Relaxed structures: Ba2MgS2Br2

Biaxial strain was applied to Ba2MgS2Br2 in the (001) plane. Positive strain is tensile. Indices refer to the conventional cell of the ordered crystal (I4/mmm). The atoms and the rest of the lattice relaxed, so that the only stress is the imposed one.

Ba2MgS2Br2 (I4/mmm), relaxed in HSE06 (VASP):
{"group": "I4/mmm", "cell": {"a": 4.962, "c": 16.666}, "sites": [["Ba", "4e", 0, 0, 0.3812], ["Br", "4e", 0, 0, 0.1797], ["Mg", "2a", 0, 0, 0], ["S", "4c", 0, 0.5, 0]]}

Ba2MgS2Br2 (I4/mmm), relaxed in PBEsol (ABINIT):
{"group": "I4/mmm", "cell": {"a": 4.927, "c": 16.422}, "sites": [["Ba", "4e", 0, 0, 0.3804], ["Br", "4e", 0, 0, 0.1794], ["Mg", "2a", 0, 0, 0], ["S", "4c", 0, 0.5, 0]]}

Ba2MgS2Br2 (I4/mmm), relaxed in LDA (GPAW):
{"group": "I4/mmm", "cell": {"a": 4.866, "c": 16.224}, "sites": [["Ba", "4e", 0, 0, 0.3794], ["Br", "4e", 0, 0, 0.179], ["Mg", "2a", 0, 0, 0], ["S", "4c", 0, 0.5, 0]]}

Ba2MgS2Br2 (I4/mmm), relaxed in MS-PBEl (VASP):
{"group": "I4/mmm", "cell": {"a": 5.015, "c": 16.888}, "sites": [["Ba", "4e", 0, 0, 0.3819], ["Br", "4e", 0, 0, 0.1798], ["Mg", "2a", 0, 0, 0], ["S", "4c", 0, 0.5, 0]]}

Ba2MgS2Br2 (I4/mmm), relaxed in r2SCAN+D4 (VASP):
{"group": "I4/mmm", "cell": {"a": 4.945, "c": 16.636}, "sites": [["Ba", "4e", 0, 0, 0.3803], ["Br", "4e", 0, 0, 0.1797], ["Mg", "2a", 0, 0, 0], ["S", "4c", 0, 0.5, 0]]}

Ba2MgS2Br2 (I4/mmm), relaxed in WC (SIESTA):
{"group": "I4/mmm", "cell": {"a": 4.94, "c": 16.464}, "sites": [["Ba", "4e", 0, 0, 0.3802], ["Br", "4e", 0, 0, 0.1796], ["Mg", "2a", 0, 0, 0], ["S", "4c", 0, 0.5, 0]]}

Ba2MgS2Br2 (I4/mmm), +1.2% biaxial strain in the (001) plane, relaxed in HSE06 (VASP):
{"group": "I4/mmm", "cell": {"a": 5.022, "c": 16.537}, "sites": [["Ba", "4e", 0, 0, 0.3814], ["Br", "4e", 0, 0, 0.1796], ["Mg", "2a", 0, 0, 0], ["S", "4c", 0, 0.5, 0]]}

Ba2MgS2Br2 (I4/mmm), +1.2% biaxial strain in the (001) plane, relaxed in PBEsol (ABINIT):
{"group": "I4/mmm", "cell": {"a": 4.986, "c": 16.302}, "sites": [["Ba", "4e", 0, 0, 0.3807], ["Br", "4e", 0, 0, 0.1792], ["Mg", "2a", 0, 0, 0], ["S", "4c", 0, 0.5, 0]]}

Ba2MgS2Br2 (I4/mmm), +1.2% biaxial strain in the (001) plane, relaxed in r2SCAN (VASP):
{"group": "I4/mmm", "cell": {"a": 5.02, "c": 16.574}, "sites": [["Ba", "4e", 0, 0, 0.3808], ["Br", "4e", 0, 0, 0.1794], ["Mg", "2a", 0, 0, 0], ["S", "4c", 0, 0.5, 0]]}

Ba2MgS2Br2 (I4/mmm), +1.2% biaxial strain in the (001) plane, relaxed in LDA (GPAW):
{"group": "I4/mmm", "cell": {"a": 4.924, "c": 16.106}, "sites": [["Ba", "4e", 0, 0, 0.3798], ["Br", "4e", 0, 0, 0.1788], ["Mg", "2a", 0, 0, 0], ["S", "4c", 0, 0.5, 0]]}

Ba2MgS2Br2 (I4/mmm), +1.2% biaxial strain in the (001) plane, relaxed in MS-PBEl (VASP):
{"group": "I4/mmm", "cell": {"a": 5.075, "c": 16.754}, "sites": [["Ba", "4e", 0, 0, 0.3821], ["Br", "4e", 0, 0, 0.1796], ["Mg", "2a", 0, 0, 0], ["S", "4c", 0, 0.5, 0]]}

Ba2MgS2Br2 (I4/mmm), +1.2% biaxial strain in the (001) plane, relaxed in r2SCAN+D4 (VASP):
{"group": "I4/mmm", "cell": {"a": 5.004, "c": 16.507}, "sites": [["Ba", "4e", 0, 0, 0.3806], ["Br", "4e", 0, 0, 0.1794], ["Mg", "2a", 0, 0, 0], ["S", "4c", 0, 0.5, 0]]}

Ba2MgS2Br2 (I4/mmm), +1.2% biaxial strain in the (001) plane, relaxed in WC (SIESTA):
{"group": "I4/mmm", "cell": {"a": 4.999, "c": 16.354}, "sites": [["Ba", "4e", 0, 0, 0.3805], ["Br", "4e", 0, 0, 0.1795], ["Mg", "2a", 0, 0, 0], ["S", "4c", 0, 0.5, 0]]}

Ba2MgS2Br2 (I4/mmm), +2.4% biaxial strain in the (001) plane, relaxed in HSE06 (VASP):
{"group": "I4/mmm", "cell": {"a": 5.081, "c": 16.412}, "sites": [["Ba", "4e", 0, 0, 0.3816], ["Br", "4e", 0, 0, 0.1794], ["Mg", "2a", 0, 0, 0], ["S", "4c", 0, 0.5, 0]]}

Ba2MgS2Br2 (I4/mmm), +2.4% biaxial strain in the (001) plane, relaxed in PBEsol (ABINIT):
{"group": "I4/mmm", "cell": {"a": 5.045, "c": 16.186}, "sites": [["Ba", "4e", 0, 0, 0.381], ["Br", "4e", 0, 0, 0.179], ["Mg", "2a", 0, 0, 0], ["S", "4c", 0, 0.5, 0]]}

Ba2MgS2Br2 (I4/mmm), +2.4% biaxial strain in the (001) plane, relaxed in r2SCAN (VASP):
{"group": "I4/mmm", "cell": {"a": 5.08, "c": 16.449}, "sites": [["Ba", "4e", 0, 0, 0.3811], ["Br", "4e", 0, 0, 0.1791], ["Mg", "2a", 0, 0, 0], ["S", "4c", 0, 0.5, 0]]}

Ba2MgS2Br2 (I4/mmm), +2.4% biaxial strain in the (001) plane, relaxed in LDA (GPAW):
{"group": "I4/mmm", "cell": {"a": 4.982, "c": 15.99}, "sites": [["Ba", "4e", 0, 0, 0.3801], ["Br", "4e", 0, 0, 0.1785], ["Mg", "2a", 0, 0, 0], ["S", "4c", 0, 0.5, 0]]}

Ba2MgS2Br2 (I4/mmm), +2.4% biaxial strain in the (001) plane, relaxed in MS-PBEl (VASP):
{"group": "I4/mmm", "cell": {"a": 5.135, "c": 16.624}, "sites": [["Ba", "4e", 0, 0, 0.3822], ["Br", "4e", 0, 0, 0.1795], ["Mg", "2a", 0, 0, 0], ["S", "4c", 0, 0.5, 0]]}

Ba2MgS2Br2 (I4/mmm), +2.4% biaxial strain in the (001) plane, relaxed in r2SCAN+D4 (VASP):
{"group": "I4/mmm", "cell": {"a": 5.063, "c": 16.385}, "sites": [["Ba", "4e", 0, 0, 0.3809], ["Br", "4e", 0, 0, 0.1792], ["Mg", "2a", 0, 0, 0], ["S", "4c", 0, 0.5, 0]]}

Ba2MgS2Br2 (I4/mmm), +2.4% biaxial strain in the (001) plane, relaxed in WC (SIESTA):
{"group": "I4/mmm", "cell": {"a": 5.059, "c": 16.247}, "sites": [["Ba", "4e", 0, 0, 0.3808], ["Br", "4e", 0, 0, 0.1794], ["Mg", "2a", 0, 0, 0], ["S", "4c", 0, 0.5, 0]]}

Ba2MgS2Br2 (I4/mmm), +3.6% biaxial strain in the (001) plane, relaxed in HSE06 (VASP):
{"group": "I4/mmm", "cell": {"a": 5.141, "c": 16.292}, "sites": [["Ba", "4e", 0, 0, 0.3819], ["Br", "4e", 0, 0, 0.1792], ["Mg", "2a", 0, 0, 0], ["S", "4c", 0, 0.5, 0]]}

Ba2MgS2Br2 (I4/mmm), +3.6% biaxial strain in the (001) plane, relaxed in PBEsol (ABINIT):
{"group": "I4/mmm", "cell": {"a": 5.104, "c": 16.073}, "sites": [["Ba", "4e", 0, 0, 0.3813], ["Br", "4e", 0, 0, 0.1789], ["Mg", "2a", 0, 0, 0], ["S", "4c", 0, 0.5, 0]]}

Ba2MgS2Br2 (I4/mmm), +3.6% biaxial strain in the (001) plane, relaxed in r2SCAN (VASP):
{"group": "I4/mmm", "cell": {"a": 5.139, "c": 16.329}, "sites": [["Ba", "4e", 0, 0, 0.3814], ["Br", "4e", 0, 0, 0.1789], ["Mg", "2a", 0, 0, 0], ["S", "4c", 0, 0.5, 0]]}

Ba2MgS2Br2 (I4/mmm), +3.6% biaxial strain in the (001) plane, relaxed in LDA (GPAW):
{"group": "I4/mmm", "cell": {"a": 5.041, "c": 15.877}, "sites": [["Ba", "4e", 0, 0, 0.3805], ["Br", "4e", 0, 0, 0.1783], ["Mg", "2a", 0, 0, 0], ["S", "4c", 0, 0.5, 0]]}

Ba2MgS2Br2 (I4/mmm), +3.6% biaxial strain in the (001) plane, relaxed in MS-PBEl (VASP):
{"group": "I4/mmm", "cell": {"a": 5.196, "c": 16.499}, "sites": [["Ba", "4e", 0, 0, 0.3825], ["Br", "4e", 0, 0, 0.1794], ["Mg", "2a", 0, 0, 0], ["S", "4c", 0, 0.5, 0]]}

Ba2MgS2Br2 (I4/mmm), +3.6% biaxial strain in the (001) plane, relaxed in r2SCAN+D4 (VASP):
{"group": "I4/mmm", "cell": {"a": 5.123, "c": 16.268}, "sites": [["Ba", "4e", 0, 0, 0.3812], ["Br", "4e", 0, 0, 0.1789], ["Mg", "2a", 0, 0, 0], ["S", "4c", 0, 0.5, 0]]}

Ba2MgS2Br2 (I4/mmm), +3.6% biaxial strain in the (001) plane, relaxed in WC (SIESTA):
{"group": "I4/mmm", "cell": {"a": 5.118, "c": 16.145}, "sites": [["Ba", "4e", 0, 0, 0.3811], ["Br", "4e", 0, 0, 0.1793], ["Mg", "2a", 0, 0, 0], ["S", "4c", 0, 0.5, 0]]}

Ba2MgS2Br2 (I4/mmm), +3.6% biaxial strain in the (001) plane, other dimensions held, relaxed in HSE06 (VASP):
{"group": "I4/mmm", "cell": {"a": 5.141, "c": 16.665}, "sites": [["Ba", "4e", 0, 0, 0.3827], ["Br", "4e", 0, 0, 0.1793], ["Mg", "2a", 0, 0, 0], ["S", "4c", 0, 0.5, 0]]}

Ba2MgS2Br2 (I4/mmm), +3.6% biaxial strain in the (001) plane, other dimensions held, relaxed in PBEsol (ABINIT):
{"group": "I4/mmm", "cell": {"a": 5.104, "c": 16.422}, "sites": [["Ba", "4e", 0, 0, 0.3819], ["Br", "4e", 0, 0, 0.179], ["Mg", "2a", 0, 0, 0], ["S", "4c", 0, 0.5, 0]]}

Ba2MgS2Br2 (I4/mmm), +3.6% biaxial strain in the (001) plane, other dimensions held, relaxed in r2SCAN (VASP):
{"group": "I4/mmm", "cell": {"a": 5.139, "c": 16.7}, "sites": [["Ba", "4e", 0, 0, 0.3821], ["Br", "4e", 0, 0, 0.179], ["Mg", "2a", 0, 0, 0], ["S", "4c", 0, 0.5, 0]]}

Ba2MgS2Br2 (I4/mmm), +3.6% biaxial strain in the (001) plane, other dimensions held, relaxed in LDA (GPAW):
{"group": "I4/mmm", "cell": {"a": 5.041, "c": 16.224}, "sites": [["Ba", "4e", 0, 0, 0.3811], ["Br", "4e", 0, 0, 0.1786], ["Mg", "2a", 0, 0, 0], ["S", "4c", 0, 0.5, 0]]}

Ba2MgS2Br2 (I4/mmm), +3.6% biaxial strain in the (001) plane, other dimensions held, relaxed in MS-PBEl (VASP):
{"group": "I4/mmm", "cell": {"a": 5.196, "c": 16.891}, "sites": [["Ba", "4e", 0, 0, 0.3833], ["Br", "4e", 0, 0, 0.1793], ["Mg", "2a", 0, 0, 0], ["S", "4c", 0, 0.5, 0]]}

Ba2MgS2Br2 (I4/mmm), +3.6% biaxial strain in the (001) plane, other dimensions held, relaxed in r2SCAN+D4 (VASP):
{"group": "I4/mmm", "cell": {"a": 5.123, "c": 16.637}, "sites": [["Ba", "4e", 0, 0, 0.3819], ["Br", "4e", 0, 0, 0.179], ["Mg", "2a", 0, 0, 0], ["S", "4c", 0, 0.5, 0]]}

Ba2MgS2Br2 (I4/mmm), +3.6% biaxial strain in the (001) plane, other dimensions held, relaxed in WC (SIESTA):
{"group": "I4/mmm", "cell": {"a": 5.118, "c": 16.464}, "sites": [["Ba", "4e", 0, 0, 0.3817], ["Br", "4e", 0, 0, 0.1793], ["Mg", "2a", 0, 0, 0], ["S", "4c", 0, 0.5, 0]]}
